Relaxed structures: Fm-3m La(100) on I-4 Cu2ZnSnS4(100)

4 cells of La(100) on 1 of Cu2ZnSnS4(100), with [001] along [010]; the film is strained by +2.7% and +2.5% in the plane and −5.7% along its normal. The learned potential PET-MAD placed the film on the substrate, for up to three pairs of terminations. DFT then relaxed up to 6 Å on each side of the interface, with the rest of the substrate held and the rest of the film rigid, and the same atoms of each slab alone.

The interface (Cu18La20S36Sn9Zn9), relaxed in r2SCAN+rVV10:
92
Lattice="5.3958 0 0 0 10.7689 0 0 0 50.4" pbc="T T F"
S 1.843 4.797 7.683
S 3.369 6.274 7.787
Sn 2.123 8.341 8.898
Zn 5.387 5.524 9.073
Cu 2.264 3.329 9.273
Cu 0.347 10.395 9.663
S 1.499 1.409 10.206
S 4.068 4.079 10.359
S 4.008 9.297 10.371
S 1.252 6.74 10.582
Cu 2.706 5.37 11.676
Zn 2.773 10.751 11.669
Sn 0.036 2.68 11.761
Cu 5.345 8.118 11.824
S 4.066 6.667 13.028
S 1.294 9.521 13.038
S 1.458 4.083 13.137
S 4.011 1.289 13.154
Cu 0 0 14.434
Cu 2.698 2.692 14.434
Zn 0 5.385 14.434
Sn 2.698 8.077 14.434
S 1.393 1.3 15.704
S 3.968 4.085 15.739
S 4.125 9.469 15.826
S 1.305 6.684 15.861
Zn 2.698 0 17.132
Sn 0 2.692 17.132
Cu 2.698 5.385 17.132
Cu 0 8.077 17.132
S 4.091 6.684 18.402
S 1.27 9.469 18.437
S 1.428 4.085 18.524
S 4.003 1.3 18.559
Cu 0 0 19.829
Cu 2.698 2.692 19.829
Zn 0 5.385 19.829
Sn 2.698 8.077 19.829
S 1.393 1.3 21.1
S 3.968 4.085 21.135
S 4.125 9.469 21.222
S 1.305 6.684 21.257
Zn 2.698 0 22.527
Sn 0 2.692 22.527
Cu 2.698 5.385 22.527
Cu 0 8.077 22.527
S 4.091 6.684 23.798
S 1.27 9.469 23.832
S 1.428 4.085 23.92
S 4.003 1.3 23.955
Cu 0 0 25.225
Cu 2.698 2.692 25.225
Zn 0 5.385 25.225
Sn 2.698 8.077 25.225
S 3.988 4.109 26.442
S 1.453 1.284 26.519
S 1.299 6.646 26.66
S 4.056 9.489 26.678
Sn 5.055 2.395 27.86
Cu 2.643 5.233 27.88
Cu 5.231 7.921 27.873
Zn 2.526 10.667 28.077
S 1.034 9.286 29.195
S 1.378 3.897 29.311
S 3.974 6.503 29.257
Cu 3.045 2.484 29.541
Zn 0.751 6.281 29.918
S 3.399 0.473 30.309
Sn 2.635 8.102 30.812
Cu 5.151 9.763 31.065
La 0.271 2.008 31.49
La 2.925 4.899 31.645
S 0.207 4.67 32.569
S 2.948 2.386 32.912
La 0.101 7.553 32.975
La 2.836 10.307 33.003
La 0.1 4.731 35.439
La 2.806 7.516 35.63
La 0.099 10.13 35.645
La 2.793 2.184 35.709
La 0.091 2.117 38.169
La 2.789 4.809 38.169
La 0.091 7.501 38.169
La 2.789 10.194 38.169
La 2.783 2.103 40.749
La 0.085 4.795 40.749
La 2.783 7.488 40.749
La 0.085 10.18 40.749
La 0.082 2.099 43.044
La 2.78 4.791 43.044
La 0.082 7.484 43.044
La 2.78 10.176 43.044

The strained slab of Fm-3m La(100) alone (La20), relaxed in r2SCAN+rVV10:
20
Lattice="5.3958 0 0 0 10.7689 0 0 0 23.04" pbc="T T F"
La 0.18 2.146 6.741
La 2.877 4.838 6.741
La 0.18 7.53 6.741
La 2.878 10.222 6.74
La 2.877 2.145 9.072
La 0.18 4.837 9.071
La 2.878 7.53 9.072
La 0.18 10.222 9.07
La 0.18 2.147 11.55
La 2.878 4.839 11.55
La 0.18 7.531 11.55
La 2.878 10.223 11.55
La 2.873 2.133 14.13
La 0.175 4.825 14.13
La 2.873 7.518 14.13
La 0.175 10.21 14.13
La 0.172 2.129 16.424
La 2.87 4.821 16.424
La 0.172 7.514 16.424
La 2.87 10.206 16.424
